Relaxed structures from a DFT study of interstitial H in amorphous InGaZnO4

They can include metastable forms and reference structures, such as a clean host or a free molecule. Learned potentials proposed many of the starting structures, and made any amorphous part.

A periodic cell (Ga24HIn24O96Zn24, charge +1), relaxed in r2SCAN:
169
Lattice="12.855 0 0 0 12.855 0 0 0 12.855" pbc="T T T"
O 6.551 10.007 0.053
O 5.508 7.471 0.181
O 11.305 8.637 0.326
O 8.352 7.455 0.445
O 0.905 7.807 0.414
O 3.103 10 0.402
In 2.912 7.938 0.491
Zn 4.811 10.855 0.775
O 0.866 4.009 0.977
O 0.227 10.982 1.005
In 7.943 11.53 0.984
Ga 5.866 0.767 1.138
Zn 11.243 10.439 1.128
Zn 8.017 3.356 1.16
Ga 6.811 8.402 1.207
In 5.126 5.697 1.292
Zn 0.712 0.467 1.481
Ga 10.309 1.02 1.495
In 11.718 4.119 1.471
O 11.222 6.062 1.534
Zn 2.447 3.066 1.604
O 9.911 2.861 1.747
Zn 12.428 7.477 1.728
O 4.369 1.698 1.825
Zn 9.469 6.647 1.887
O 6.688 4.562 1.962
O 6.112 12.014 2.048
O 7.024 1.912 2.141
O 3.591 6.918 2.145
O 2.274 12.196 2.116
O 7.723 9.734 2.294
O 11.831 0.512 2.364
O 4.95 9.567 2.394
O 9.076 12.785 2.392
O 3.763 4.289 2.547
H 4.006 9.626 2.677
O 6.442 7.117 2.762
In 1.23 10.578 2.849
O 1.582 1.819 2.903
O 10.527 10.491 2.976
In 5.511 3.066 3.097
O 0.272 8.584 3.196
O 8.982 5.212 3.308
In 3.295 0.637 3.353
O 9.933 7.837 3.416
Ga 3.053 5.678 3.469
Ga 9.082 9.438 3.497
Zn 7.965 0.942 3.644
O 11.835 3.814 3.602
Ga 7.193 5.616 3.699
O 1.282 6.082 3.708
Zn 4.924 7.944 3.712
O 2.712 9.403 3.787
In 6.211 10.842 3.771
Zn 9.939 3.117 3.886
Zn 10.907 12.323 3.859
Zn 11.693 9.377 4.181
Ga 1.708 7.899 4.288
In 0.059 1.907 4.358
O 12.721 11.196 4.384
O 4.351 11.985 4.484
O 4.419 2.01 4.624
O 5.994 4.518 4.602
Ga 0.097 4.945 4.585
O 10.89 1.41 4.69
O 8.265 2.558 4.688
O 3.585 6.924 4.783
In 9.914 6.315 4.874
O 7.034 12.562 4.916
O 8.129 9.882 4.99
O 5.474 9.326 5.06
O 1.074 3.58 5.31
Zn 3.696 10.301 5.279
O 7.823 6.664 5.372
O 11.873 6.075 5.512
In 5.289 0.497 5.832
O 0.821 0.661 5.893
Zn 4.792 3.666 5.88
O 10.977 8.882 5.872
O 10.06 11.9 5.87
Ga 0.568 11.737 6.01
O 1.291 8.07 6.067
Zn 8.169 11.556 6.123
In 7.059 8.523 6.256
O 2.178 10.954 6.352
Zn 10.516 0.928 6.533
O 9.571 4.923 6.534
Zn 12.365 7.698 6.643
In 7.836 2.864 6.656
O 3.474 4.752 6.654
Ga 10.724 10.448 6.795
O 5.757 2.309 6.955
Ga 1.897 3.827 6.968
In 3.917 6.806 6.954
Ga 7.993 5.809 7.133
Ga 2.018 9.35 7.194
O 5.976 6.949 7.291
O 3.884 9.091 7.261
O 8.7 1.103 7.417
O 12.348 11.052 7.398
Zn 11.377 5.187 7.508
O 7.135 10.383 7.526
O 11.777 1.845 7.654
O 0.576 4.83 7.742
O 4.701 12.664 7.689
O 2.445 2.28 7.824
Zn 0.795 1.169 7.851
O 8.378 7.396 8.037
O 7.428 4.321 8.118
O 11.639 7.013 8.231
In 5.102 10.678 8.247
O 9.785 10.043 8.311
In 4.374 1.865 8.56
O 2.8 6.915 8.711
O 1.159 9.159 8.749
Zn 6.725 7.308 9.114
In 10.095 8.031 9.097
Ga 8.598 1.062 9.242
Ga 11.434 2.676 9.223
Ga 8.225 10.623 9.204
O 0.971 12.574 9.247
O 11.197 4.49 9.363
In 1.118 5.919 9.396
In 12.656 10.577 9.518
Zn 2.736 12.106 9.683
O 6.945 1.675 9.835
O 3.723 10.539 9.787
O 4.756 3.478 9.891
In 2.906 8.667 9.938
O 6.462 11.166 9.927
O 9.842 2.14 9.991
O 8.939 12.238 10.004
In 6.814 3.832 10.149
O 5.358 8.232 10.118
O 0.054 2.138 10.189
O 4.058 0.678 10.295
O 8.278 9.135 10.397
O 11.332 9.087 10.513
O 6.685 5.942 10.588
O 1.9 4.446 10.686
Ga 11.204 5.492 10.917
O 12.71 6.577 10.941
O 11.796 12.007 10.873
In 6.071 0.068 10.963
Ga 0.272 0.443 10.989
O 9.779 6.683 10.956
Zn 6.348 9.541 11.099
Ga 3.563 3.937 11.22
O 1.027 9.679 11.233
Ga 5.049 6.759 11.338
O 3.225 7.279 11.428
Ga 10.104 12.296 11.484
O 1.948 12.381 11.708
Zn 9.788 2.786 11.82
Ga 12.669 8.293 11.798
In 0.638 3.264 11.902
Zn 8.196 5.953 11.895
Ga 3.273 0.788 12.05
O 8.14 3.934 12.034
In 9.621 8.762 11.989
O 11.336 4.041 12.119
O 4.628 5.06 12.204
O 2.926 2.55 12.37
O 10.08 0.954 12.527
Ga 1.578 10.78 12.608
O 7.219 0.355 12.669
O 0.28 1.303 12.663
O 9.659 10.916 12.711
O 4.677 12.676 12.707

A periodic cell (Ga24HIn24O96Zn24, charge +1), relaxed in HSE06:
169
Lattice="12.855 0 0 0 12.855 0 0 0 12.855" pbc="T T T"
O 6.555 9.994 0.055
O 5.563 7.442 0.175
O 11.309 8.641 0.313
O 8.377 7.462 0.436
O 0.894 7.761 0.386
O 3.098 9.982 0.399
In 2.881 7.933 0.477
Zn 4.815 10.833 0.764
O 0.839 3.984 0.976
O 0.24 10.936 1.018
In 7.931 11.515 0.984
Ga 5.862 0.751 1.148
Zn 11.239 10.448 1.133
Zn 8.006 3.36 1.169
Ga 6.839 8.39 1.2
In 5.135 5.699 1.28
Zn 0.682 0.472 1.498
Ga 10.265 1.005 1.472
In 11.704 4.122 1.473
Zn 2.424 3.068 1.619
O 11.231 6.057 1.595
O 9.914 2.852 1.749
Zn 12.434 7.484 1.722
O 4.361 1.679 1.833
Zn 9.475 6.661 1.895
O 6.662 4.554 1.965
O 6.997 1.917 2.149
O 3.599 6.915 2.1
O 6.112 12.003 2.053
O 2.245 12.204 2.131
O 11.776 0.433 2.288
O 7.711 9.729 2.301
O 4.926 9.578 2.4
O 9.032 12.788 2.375
O 3.75 4.295 2.545
H 3.986 9.638 2.68
O 6.444 7.107 2.771
O 1.568 1.815 2.931
In 1.223 10.586 2.865
O 10.506 10.49 2.979
In 5.48 3.065 3.083
O 0.268 8.595 3.2
In 3.287 0.632 3.344
O 8.964 5.223 3.299
Ga 3.05 5.704 3.433
O 9.913 7.844 3.435
Ga 9.065 9.441 3.507
Zn 7.928 0.93 3.643
O 11.856 3.807 3.602
Ga 7.186 5.605 3.709
O 1.288 6.098 3.686
Zn 4.924 7.958 3.694
O 2.697 9.402 3.779
In 6.186 10.845 3.769
Zn 10.939 12.323 3.847
Zn 9.984 3.058 3.898
Zn 11.681 9.39 4.168
Ga 1.694 7.909 4.293
In 0.111 1.94 4.429
O 12.719 11.217 4.387
O 4.328 11.99 4.479
O 4.408 2.002 4.618
O 6.015 4.47 4.598
Ga 0.099 4.97 4.558
O 10.966 1.39 4.686
O 8.32 2.512 4.722
In 9.925 6.296 4.846
O 3.582 6.929 4.757
O 6.996 12.554 4.929
O 5.477 9.332 5.046
O 8.118 9.86 5.004
O 1.07 3.627 5.336
Zn 3.685 10.294 5.273
O 7.836 6.629 5.407
O 11.892 6.121 5.457
In 5.249 0.49 5.828
O 0.847 0.664 5.923
Zn 4.78 3.674 5.873
O 11.002 8.929 5.871
O 10.04 11.908 5.882
Ga 0.553 11.748 6.019
O 1.307 8.065 6.078
Zn 8.151 11.535 6.115
In 7.043 8.503 6.247
O 2.15 10.948 6.324
Zn 10.512 0.933 6.531
O 9.667 4.941 6.52
Zn 12.355 7.714 6.627
In 7.779 2.81 6.651
O 3.479 4.776 6.659
Ga 10.723 10.47 6.805
In 3.885 6.837 6.929
O 5.72 2.297 6.96
Ga 1.907 3.862 6.986
Ga 8.118 5.776 7.141
O 3.873 9.133 7.242
Ga 2.012 9.367 7.195
O 5.91 7.019 7.266
O 8.699 1.113 7.432
O 12.337 11.084 7.42
Zn 11.422 5.215 7.522
O 7.119 10.37 7.535
O 11.78 1.849 7.656
O 4.687 12.664 7.684
O 2.443 2.311 7.837
O 0.607 4.869 7.777
Zn 0.8 1.176 7.876
O 7.46 4.304 8.082
O 8.358 7.36 8.064
O 11.594 7.05 8.206
In 5.11 10.689 8.245
O 9.762 10.037 8.296
In 4.351 1.857 8.568
O 2.807 6.94 8.707
O 1.186 9.204 8.763
Zn 6.663 7.246 9.068
In 10.073 8.046 9.094
Ga 11.435 2.68 9.219
Ga 8.224 10.629 9.202
Ga 8.61 1.064 9.251
O 0.985 12.578 9.27
O 11.203 4.49 9.36
In 1.184 5.908 9.438
In 12.661 10.583 9.531
Zn 2.746 12.091 9.719
O 3.745 10.53 9.782
O 6.963 1.674 9.855
O 4.767 3.452 9.903
In 2.925 8.675 9.932
O 6.469 11.181 9.931
O 9.843 2.156 9.981
O 8.952 12.24 9.997
In 6.821 3.818 10.132
O 5.376 8.218 10.133
O 0.04 2.139 10.2
O 4.07 0.676 10.305
O 8.305 9.16 10.409
O 11.333 9.092 10.501
O 6.675 5.907 10.568
O 1.917 4.428 10.714
Ga 11.218 5.501 10.897
O 12.719 6.586 10.905
O 11.799 12.011 10.876
In 6.076 0.072 10.971
Ga 0.277 0.441 10.989
O 9.794 6.69 10.951
Zn 6.38 9.536 11.088
Ga 3.582 3.914 11.24
O 1.02 9.681 11.243
Ga 5.059 6.759 11.344
O 3.24 7.3 11.426
Ga 10.104 12.293 11.483
O 1.961 12.369 11.719
Zn 9.793 2.803 11.808
Ga 12.667 8.295 11.783
In 0.632 3.257 11.906
Zn 8.201 5.956 11.863
O 8.137 3.936 12.032
In 9.637 8.767 11.984
Ga 3.276 0.778 12.061
O 11.343 4.063 12.118
O 4.617 5.07 12.204
O 2.945 2.538 12.382
O 10.063 0.96 12.506
Ga 1.579 10.774 12.618
O 7.205 0.336 12.678
O 0.32 1.299 12.653
O 9.655 10.922 12.714
O 4.681 12.671 12.71

A periodic cell (Ga24HIn24O96Zn24, charge -1), relaxed in r2SCAN:
169
Lattice="12.855 0 0 0 12.855 0 0 0 12.855" pbc="T T T"
O 5.488 7.489 0.162
O 8.298 7.43 0.441
O 0.889 7.735 0.405
O 11.31 8.666 0.358
In 2.89 7.987 0.461
O 3.067 10.043 0.541
Zn 4.849 10.807 0.817
In 8.002 11.537 0.893
O 0.823 4.018 0.975
Ga 5.965 0.749 1.089
Zn 8.031 3.365 1.143
Zn 11.285 10.47 1.141
Ga 6.702 8.529 1.237
O 0.288 11.04 1.153
In 5.158 5.753 1.337
O 2.45 12.71 1.327
Zn 0.628 0.583 1.421
Ga 10.312 1.026 1.491
In 11.687 4.146 1.463
O 11.179 6.082 1.537
Zn 2.409 3.147 1.637
O 9.923 2.868 1.745
Zn 12.406 7.491 1.736
O 4.475 1.688 1.762
Zn 9.411 6.664 1.89
O 6.684 4.532 1.952
O 8.006 9.705 2.04
O 6.234 12.024 2.028
O 7.1 1.899 2.125
O 3.519 6.904 2.105
O 5.327 9.462 2.25
O 11.838 0.542 2.375
O 9.12 12.764 2.376
O 3.772 4.281 2.588
O 6.332 7.044 2.833
O 1.573 1.855 2.917
O 10.585 10.502 2.989
In 1.24 10.618 2.964
In 5.551 3.039 3.063
In 3.265 0.585 3.184
O 0.264 8.579 3.216
O 8.955 5.238 3.319
O 9.975 7.838 3.422
Ga 9.125 9.446 3.426
Ga 3.044 5.683 3.467
Zn 4.664 8.151 3.528
Zn 7.986 0.891 3.623
O 11.817 3.804 3.6
Ga 7.16 5.621 3.733
O 1.263 6.051 3.722
In 6.227 10.796 3.707
O 2.719 9.329 3.762
H 1.96 12.093 3.753
Zn 9.958 3.091 3.89
Zn 10.934 12.3 3.881
Zn 11.668 9.317 4.214
Ga 1.678 7.874 4.308
O 4.416 11.998 4.303
In 0.078 1.871 4.394
O 4.391 1.986 4.539
O 12.612 11.117 4.513
Ga 0.069 4.926 4.592
O 10.914 1.359 4.698
O 8.318 2.5 4.681
O 6.093 4.402 4.658
O 3.555 6.938 4.764
O 8.017 9.86 4.831
In 9.912 6.328 4.879
O 7.057 12.542 4.901
O 5.345 9.39 5.084
Zn 3.63 10.422 5.133
O 0.996 3.559 5.371
O 7.827 6.684 5.389
O 11.876 6.076 5.526
In 5.285 0.49 5.726
Zn 4.717 3.6 5.801
O 0.801 0.625 5.944
O 10.916 8.84 5.898
O 10.029 11.862 5.925
O 1.272 8.064 6.095
Zn 8.146 11.473 6.088
Ga 0.577 11.704 6.055
In 6.944 8.509 6.17
O 2.208 10.912 6.349
Zn 10.484 0.925 6.538
O 3.427 4.734 6.537
O 9.58 4.928 6.52
In 7.775 2.873 6.607
Zn 12.345 7.701 6.675
Ga 10.747 10.423 6.822
O 5.718 2.291 6.908
In 3.918 6.761 6.902
Ga 1.871 3.838 6.995
Ga 8.013 5.807 7.135
Ga 2.035 9.329 7.216
O 5.964 6.928 7.263
O 8.701 1.165 7.413
O 12.398 10.937 7.439
Zn 11.379 5.204 7.528
O 3.872 8.997 7.457
O 7.136 10.319 7.469
O 4.694 12.633 7.55
O 11.775 1.841 7.632
O 2.458 2.294 7.806
O 0.588 4.851 7.818
Zn 0.815 1.167 7.875
O 7.413 4.317 8.094
O 8.37 7.347 8.094
O 11.586 7.025 8.242
In 5.109 10.714 8.198
O 9.776 10.025 8.313
In 4.383 1.846 8.541
O 2.912 6.759 8.72
O 1.258 9.1 8.823
Zn 6.709 7.256 9.095
In 10.063 8.038 9.145
Ga 8.616 1.073 9.232
Ga 11.454 2.673 9.203
Ga 8.242 10.627 9.194
O 1.046 12.539 9.201
O 11.135 4.475 9.353
In 1.216 5.899 9.484
In 12.743 10.543 9.573
O 6.982 1.698 9.822
In 3.149 8.605 9.78
O 3.809 10.554 9.822
O 6.504 11.197 9.847
Zn 2.831 12.162 9.811
O 4.76 3.483 9.901
O 9.909 2.075 10.011
O 8.977 12.244 9.968
O 0.133 2.165 10.095
In 6.817 3.821 10.137
O 5.381 8.188 10.118
O 4.139 0.697 10.23
O 8.305 9.145 10.405
O 11.339 9.075 10.535
O 6.671 5.913 10.598
O 1.961 4.413 10.755
O 11.826 12.053 10.796
In 6.024 0.083 10.937
Ga 0.334 0.459 10.899
Ga 11.205 5.497 10.895
O 12.718 6.57 10.931
O 9.781 6.681 10.983
Zn 6.343 9.564 11.029
Ga 3.608 3.823 11.301
Ga 5.037 6.709 11.365
O 3.224 7.303 11.4
O 0.953 9.767 11.352
Ga 10.153 12.334 11.437
O 1.955 12.407 11.642
Zn 9.803 2.784 11.81
Ga 12.672 8.308 11.812
In 0.64 3.254 11.892
Zn 8.182 5.958 11.916
O 8.162 3.931 12.026
O 11.347 4.047 12.099
In 9.595 8.767 12.051
O 4.619 5.034 12.262
O 10.085 0.959 12.529
O 2.899 2.5 12.469
O 7.276 0.383 12.595
Ga 3.147 0.66 12.647
O 0.172 1.324 12.569
Ga 1.599 10.883 12.677
O 9.751 10.949 12.666
O 4.757 12.615 12.674
O 6.581 10.079 12.797

A periodic cell (Ga24HIn24O96Zn24, charge -1), relaxed in HSE06:
169
Lattice="12.855 0 0 0 12.855 0 0 0 12.855" pbc="T T T"
O 5.577 7.452 0.169
O 8.313 7.421 0.416
O 0.862 7.706 0.397
O 11.305 8.685 0.359
In 2.841 7.975 0.45
O 3.085 10.017 0.518
Zn 4.846 10.798 0.8
In 8.003 11.559 0.86
O 0.804 3.994 0.98
Ga 5.945 0.73 1.096
Ga 6.742 8.611 1.098
Zn 11.277 10.505 1.138
Zn 8.016 3.349 1.155
O 0.307 10.995 1.173
O 2.428 12.703 1.337
Zn 0.606 0.596 1.432
In 5.205 5.769 1.376
Ga 10.274 1.014 1.455
In 11.678 4.155 1.465
O 11.17 6.078 1.6
O 9.93 2.859 1.746
Zn 2.398 3.157 1.658
Zn 12.389 7.506 1.744
O 4.455 1.662 1.784
Zn 9.39 6.669 1.905
O 8.103 9.684 1.887
O 6.663 4.482 1.992
O 6.22 11.988 2.007
O 7.064 1.877 2.137
O 3.526 6.904 2.059
O 5.414 9.42 2.231
O 11.78 0.442 2.282
O 9.073 12.769 2.337
O 3.767 4.28 2.631
O 1.551 1.845 2.937
O 6.221 6.897 3.004
O 10.569 10.517 2.993
In 1.203 10.616 2.996
In 5.521 3.012 3.068
In 3.236 0.573 3.181
O 0.24 8.589 3.241
O 8.935 5.251 3.342
Ga 3.03 5.719 3.427
O 9.932 7.86 3.433
Ga 9.095 9.469 3.37
Zn 4.683 8.133 3.518
Zn 7.961 0.868 3.619
O 11.848 3.797 3.596
O 1.255 6.071 3.675
O 2.696 9.328 3.728
In 6.168 10.809 3.707
Ga 7.156 5.543 3.828
H 1.921 12.097 3.766
Zn 10.031 3.025 3.893
Zn 10.983 12.307 3.867
Zn 11.629 9.328 4.212
Ga 1.663 7.882 4.316
O 4.378 11.993 4.284
In 0.153 1.904 4.483
O 4.359 1.969 4.544
O 12.596 11.133 4.541
Ga 0.07 4.959 4.559
O 11.022 1.328 4.694
O 8.43 2.41 4.714
O 7.945 9.859 4.743
O 6.218 4.219 4.758
O 3.503 6.948 4.755
In 9.93 6.332 4.858
O 6.999 12.542 4.906
O 5.308 9.394 5.064
Zn 3.589 10.409 5.112
O 1 3.621 5.393
O 11.905 6.149 5.451
O 7.862 6.647 5.472
In 5.224 0.468 5.728
Zn 4.682 3.581 5.805
O 10.907 8.886 5.907
O 9.986 11.871 5.947
O 0.863 0.626 5.978
O 1.274 8.079 6.107
In 6.904 8.485 6.119
Zn 8.113 11.442 6.051
Ga 0.567 11.717 6.075
O 2.181 10.901 6.332
Zn 10.448 0.959 6.522
In 7.67 2.846 6.541
O 9.718 4.955 6.518
O 3.44 4.756 6.551
Zn 12.324 7.73 6.656
Ga 10.742 10.455 6.837
O 5.658 2.256 6.929
In 3.876 6.794 6.885
Ga 1.881 3.882 7.014
Ga 8.187 5.763 7.181
O 5.889 7.01 7.232
Ga 2.022 9.344 7.234
O 8.68 1.217 7.405
O 7.121 10.278 7.434
O 3.853 9.024 7.463
O 12.386 10.968 7.465
O 4.649 12.601 7.531
O 11.779 1.842 7.628
Zn 11.444 5.236 7.554
O 2.45 2.334 7.821
O 0.619 4.895 7.849
Zn 0.823 1.175 7.907
O 7.446 4.292 8.048
O 11.572 7.067 8.23
O 8.373 7.273 8.185
In 5.121 10.71 8.175
O 9.759 10.011 8.303
In 4.347 1.851 8.557
O 2.905 6.78 8.718
O 1.294 9.152 8.86
Zn 6.64 7.176 9.04
Ga 8.623 1.1 9.214
Ga 11.462 2.679 9.194
In 10.059 8.048 9.159
Ga 8.263 10.644 9.193
O 1.079 12.541 9.222
O 11.171 4.482 9.365
In 1.258 5.9 9.528
In 12.752 10.553 9.595
O 6.999 1.704 9.842
In 3.193 8.604 9.771
O 3.873 10.535 9.835
O 6.532 11.231 9.803
Zn 2.859 12.126 9.84
O 4.762 3.465 9.934
O 9.002 12.269 9.935
O 9.91 2.106 9.99
O 0.132 2.167 10.1
In 6.819 3.805 10.114
O 5.396 8.153 10.127
O 4.163 0.68 10.209
O 8.33 9.188 10.428
O 11.34 9.086 10.533
O 6.656 5.868 10.581
O 1.975 4.412 10.792
O 11.837 12.074 10.782
In 6.028 0.089 10.931
Ga 0.357 0.459 10.897
Ga 11.226 5.511 10.893
O 12.73 6.59 10.915
O 9.806 6.689 10.989
Zn 6.352 9.579 10.955
Ga 3.626 3.828 11.341
Ga 5.055 6.7 11.39
O 3.253 7.325 11.41
O 0.931 9.786 11.384
Ga 10.163 12.353 11.411
O 1.974 12.4 11.656
Zn 9.805 2.811 11.789
Ga 12.661 8.325 11.813
In 0.638 3.253 11.896
Zn 8.19 5.956 11.878
O 8.16 3.93 12.034
O 11.361 4.068 12.107
In 9.606 8.784 12.057
O 4.613 5.051 12.304
O 10.069 0.979 12.495
O 2.914 2.502 12.492
O 7.252 0.382 12.595
O 0.213 1.325 12.558
O 9.76 10.981 12.643
Ga 3.135 0.665 12.675
O 6.554 10.121 12.729
Ga 1.612 10.886 12.701
O 4.748 12.636 12.669

A periodic cell (Ga24HIn24O96Zn24, charge +1), relaxed in r2SCAN:
169
Lattice="12.855 0 0 0 12.855 0 0 0 12.855" pbc="T T T"
O 6.485 10.101 0.027
O 5.433 7.494 0.217
In 2.668 7.941 0.217
O 0.723 7.572 0.279
O 11.244 8.673 0.311
O 8.233 7.484 0.456
O 2.922 9.982 0.579
O 0.812 4.021 0.976
Zn 4.699 10.801 0.954
O 0.198 11.033 1.037
In 7.919 11.563 0.962
Zn 11.221 10.464 1.118
Ga 5.823 0.776 1.162
Zn 7.939 3.375 1.15
Ga 6.634 8.556 1.286
In 11.652 4.148 1.422
O 11.088 6.068 1.438
Zn 0.709 0.461 1.475
Ga 10.307 1.044 1.493
In 4.978 5.822 1.466
O 9.861 2.874 1.707
Zn 2.396 3.204 1.708
Zn 12.291 7.49 1.69
O 4.349 1.774 1.83
Zn 9.346 6.657 1.872
O 6.596 4.584 1.955
O 3.361 7.235 2.061
O 6.091 12.03 2.074
O 2.305 12.249 2.082
O 7.004 1.917 2.156
H 3.839 8.089 2.192
O 7.875 9.782 2.22
O 11.844 0.6 2.404
O 5.219 9.408 2.369
O 9.097 12.791 2.397
O 3.716 4.443 2.729
In 1.399 10.511 2.743
O 1.579 1.86 2.914
O 6.315 7.061 2.857
O 10.607 10.502 3.003
In 5.499 3.102 3.093
O 0.341 8.494 3.106
In 3.289 0.686 3.348
O 8.918 5.2 3.313
O 9.922 7.805 3.379
O 11.769 3.819 3.544
Ga 9.156 9.442 3.484
Zn 7.961 0.951 3.639
Ga 7.139 5.609 3.721
Zn 9.867 3.152 3.848
O 2.748 9.372 3.846
In 6.255 10.815 3.753
Zn 10.862 12.331 3.839
O 1.426 5.951 3.929
Zn 5.007 8.12 3.889
Zn 11.856 9.419 4.148
Ga 1.784 7.819 4.202
In 12.832 1.84 4.289
Ga 3.137 5.288 4.265
O 0.031 11.159 4.321
O 4.368 12.05 4.443
O 4.449 2.018 4.635
O 5.93 4.552 4.649
Ga 0.03 4.906 4.555
O 10.812 1.41 4.69
O 8.204 2.582 4.675
O 3.7 6.999 4.809
In 9.862 6.317 4.864
O 8.127 9.873 4.945
O 7.067 12.546 4.914
Zn 3.66 10.421 5.197
O 0.932 3.491 5.298
O 5.463 9.476 5.251
O 7.808 6.709 5.376
O 11.8 6.004 5.517
In 5.342 0.501 5.823
O 11.003 8.883 5.769
O 0.793 0.634 5.874
Zn 4.873 3.559 5.943
O 10.116 11.875 5.872
O 1.292 8.061 6.002
Ga 0.633 11.699 5.974
O 3.326 4.713 6.099
Zn 8.217 11.544 6.101
In 7.122 8.558 6.314
O 2.258 10.963 6.428
Zn 10.533 0.906 6.542
O 9.444 4.851 6.508
Zn 12.364 7.668 6.569
In 7.948 2.929 6.675
Ga 10.774 10.401 6.774
Ga 1.817 3.768 6.892
In 3.982 6.83 6.912
O 5.814 2.293 7.011
Ga 7.897 5.821 7.131
Ga 1.993 9.319 7.152
O 6.013 6.89 7.306
O 8.718 1.12 7.419
O 12.439 10.924 7.36
Zn 11.337 5.181 7.481
O 3.858 8.995 7.485
O 7.163 10.408 7.529
O 11.798 1.811 7.659
O 0.604 4.85 7.709
O 4.706 12.686 7.673
Zn 0.826 1.143 7.827
O 2.503 2.315 7.779
O 8.351 7.407 8.033
O 11.527 7.024 8.116
O 7.389 4.332 8.163
In 5.126 10.728 8.238
O 9.784 10.023 8.264
In 4.415 1.844 8.613
O 2.93 6.655 8.644
O 1.25 9.058 8.772
In 10.066 8.026 9.109
Ga 8.574 1.049 9.243
Ga 11.422 2.643 9.219
Zn 6.755 7.269 9.174
Ga 8.25 10.629 9.2
O 1.005 12.552 9.218
O 11.157 4.458 9.298
In 1.176 5.87 9.405
In 12.717 10.515 9.51
In 3.171 8.557 9.673
Zn 2.748 12.052 9.721
O 6.915 1.641 9.842
O 3.799 10.531 9.84
O 6.487 11.19 9.913
O 9.824 2.125 9.993
O 4.747 3.477 9.956
O 8.968 12.231 9.986
O 5.387 8.199 10.146
O 0.064 2.13 10.167
In 6.819 3.804 10.18
O 4.051 0.664 10.33
O 8.263 9.132 10.381
O 11.291 9.092 10.484
O 6.644 5.909 10.644
O 1.897 4.425 10.724
O 12.639 6.573 10.783
O 11.813 11.989 10.825
Ga 11.161 5.462 10.857
In 6.039 0.036 11.013
Ga 0.274 0.433 10.953
O 9.739 6.663 10.958
Zn 6.316 9.575 11.098
Ga 3.558 3.937 11.299
O 3.207 7.228 11.265
O 0.943 9.676 11.278
Ga 5.048 6.717 11.417
Ga 10.133 12.284 11.466
Ga 12.565 8.268 11.721
O 1.941 12.378 11.689
Zn 9.767 2.765 11.828
In 0.631 3.23 11.916
O 8.126 3.922 12.039
Zn 8.157 5.959 11.956
In 9.523 8.759 12.034
Ga 3.255 0.785 12.096
O 11.328 4.021 12.067
O 2.885 2.541 12.404
O 4.527 5.086 12.353
O 10.091 0.934 12.525
O 0.251 1.269 12.646
Ga 1.499 10.815 12.593
O 7.186 0.41 12.691
O 9.643 10.933 12.693
O 4.631 12.647 12.767
